Relaxed crystal structures

ErNbO4 (C2/c), relaxed in HSE06:
{"group": "C2/c", "cell": {"a": 6.997, "b": 10.882, "c": 5.048, "beta": 131.63}, "sites": [["Er", "4e", 0, 0.1287, 0.25], ["Nb", "4e", 0, 0.6069, 0.25], ["O", "8f", 0.1601, 0.29, 0.6602], ["O", "8f", 0.2523, 0.0323, 0.7942]]}

Sr3Er2O6 (R-3c), relaxed in HSE06:
{"group": "R-3c", "cell": {"a": 10.051, "c": 11.825}, "sites": [["Sr", "18e", 0.3554, 0, 0.25], ["Er", "6a", 0, 0, 0.25], ["Er", "6b", 0, 0, 0], ["O", "36f", 0.1772, 0.0202, 0.1205]]}

Ba3Er2O6 (R-3c), relaxed in HSE06:
{"group": "R-3c", "cell": {"a": 10.542, "c": 12.011}, "sites": [["Ba", "18e", 0.3545, 0, 0.25], ["Er", "6a", 0, 0, 0.25], ["Er", "6b", 0, 0, 0], ["O", "36f", 0.1697, 0.0205, 0.1213]]}

Ba3Er4O9 (R3), relaxed in HSE06:
{"group": "R3", "cell": {"a": 6.034, "c": 25.119}, "sites": [["Ba", "3a", 0, 0, 0], ["Ba", "3a", 0, 0, 0.4235], ["Ba", "3a", 0, 0, 0.5871], ["Er", "3a", 0, 0, 0.2876], ["Er", "3a", 0, 0, 0.7244], ["Er", "3a", 0, 0, 0.1629], ["Er", "3a", 0, 0, 0.8492], ["O", "9b", 0.2215, 0.3352, 0.3388], ["O", "9b", 0.3183, 0.0876, 0.2286], ["O", "9b", 0.3521, 0.2488, 0.1193]]}

Ba20Er9NbO36 (P-3), relaxed in r2SCAN:
{"group": "P-3", "cell": {"a": 10.575, "c": 12.18}, "sites": [["Ba", "6g", 0.3574, -0.0004, 0.2444], ["Ba", "6g", 0.027, 0.338, 0.5878], ["Ba", "6g", 0.6852, 0.6619, 0.9188], ["Ba", "2d", "1/3", "2/3", 0.42], ["Nb", "1a", 0, 0, 0], ["Er", "1b", 0, 0, 0.5], ["Er", "2c", 0, 0, 0.2519], ["Er", "2d", "1/3", "2/3", 0.675], ["Er", "2d", "1/3", "2/3", 0.9206], ["Er", "2d", "1/3", "2/3", 0.1663], ["O", "6g", 0.153, 0.0106, 0.1045], ["O", "6g", 0.0209, 0.1658, 0.3734], ["O", "6g", 0.5099, 0.7055, 0.7958], ["O", "6g", 0.359, 0.8377, 0.0448], ["O", "6g", 0.3199, 0.4834, 0.268], ["O", "6g", 0.1439, 0.6402, 0.5728]]}

Ba14Er5NbO24 (R-3), relaxed in HSE06:
{"group": "R-3", "cell": {"a": 10.536, "c": 24.74}, "sites": [["Ba", "18f", 0.6433, 0.0036, 0.124], ["Ba", "18f", 0.3534, 0.0008, 0.3738], ["Ba", "6c", 0, 0, 0.1286], ["Nb", "3a", 0, 0, 0], ["Er", "6c", 0, 0, 0.2545], ["Er", "6c", 0, 0, 0.3766], ["Er", "3b", 0, 0, 0.5], ["O", "18f", 0.8415, 0.9937, 0.0471], ["O", "18f", 0.9854, 0.8154, 0.2014], ["O", "18f", 0.0264, 0.1693, 0.3143], ["O", "18f", 0.1804, 0.0485, 0.4405]]}

Ba3Er2O6 (Cmcm), relaxed in HSE06:
{"group": "Cmcm", "cell": {"a": 21.377, "b": 6.143, "c": 6.126}, "sites": [["Ba", "4c", 0, 0.2484, 0.25], ["Ba", "8g", 0.1831, 0.2391, 0.25], ["Er", "8g", 0.1021, 0.7522, 0.25], ["O", "8e", 0.0803, 0, 0], ["O", "8e", 0.4131, 0, 0], ["O", "8g", 0.1992, 0.7872, 0.25]]}

Ba3Er2O6 (C2/m), relaxed in HSE06:
{"group": "C2/m", "cell": {"a": 6.283, "b": 10.869, "c": 6.289, "beta": 108.49}, "sites": [["Er", "4g", 0, 0.167, 0], ["Ba", "2c", 0, 0, 0.5], ["Ba", "4h", 0, 0.6511, 0.5], ["O", "4i", 0.1776, 0, 0.2041], ["O", "8j", 0.2758, 0.301, 0.2262]]}
